Relaxed point defects in Hf2NbC2 (C2/c)

Each is one defect in a periodic cell, named by the atoms that it adds and removes. Nearby atoms may have rearranged, and its site needn't be the most stable one. Unless it was free, the lattice is the bulk crystal's, which may come from another functional.

One interstitial H atom (C16HHf16Nb8), relaxed in r2SCAN with the lattice free:
41
Lattice="-4.5036 4.9108 5.2648 9.0112 0.0021 -10.5282 -11.1014 9.8192 -0.0149" pbc="T T T"
Hf 5.803 2.529 -9.219
Nb 3.011 4.359 -9.218
C 6.716 0.874 -7.887
H 3.969 2.505 -7.895
C -1.55 9.048 -7.905
Nb 4.927 0.651 -6.571
Hf 4.934 4.25 -6.566
Nb 2.148 5.569 -6.578
Hf -0.632 7.39 -6.581
Hf -3.402 9.14 -6.589
C 3.077 4.14 -5.259
C 0.358 5.78 -5.266
C -5.251 9.045 -5.268
C -2.415 10.695 -5.271
Hf -1.499 5.67 -3.959
Hf -4.264 7.437 -3.962
Nb -7.046 9.266 -3.957
Hf -4.265 10.599 -3.95
Hf -7.035 12.35 -3.958
Nb 1.287 4.351 -3.946
C -0.507 4.136 -2.637
C -3.341 5.782 -2.631
C -3.281 9.046 -2.637
C -6.116 10.691 -2.634
Hf 0.419 2.484 -1.313
Hf -2.356 4.227 -1.314
Nb -5.129 5.561 -1.319
Hf -2.369 7.391 -1.305
Hf -5.128 9.137 -1.321
Nb -7.904 10.473 -1.323
C -4.204 4.134 0.003
C -1.372 5.784 0.001
C -6.98 9.041 -0.002
C -9.697 10.697 -0.009
Hf -3.22 5.691 1.318
Hf -5.995 7.434 1.317
Nb -8.773 9.264 1.312
Hf -11.549 10.601 1.31
C -5.069 5.782 2.641
C -13.337 13.955 2.62
Hf -12.414 12.3 3.951
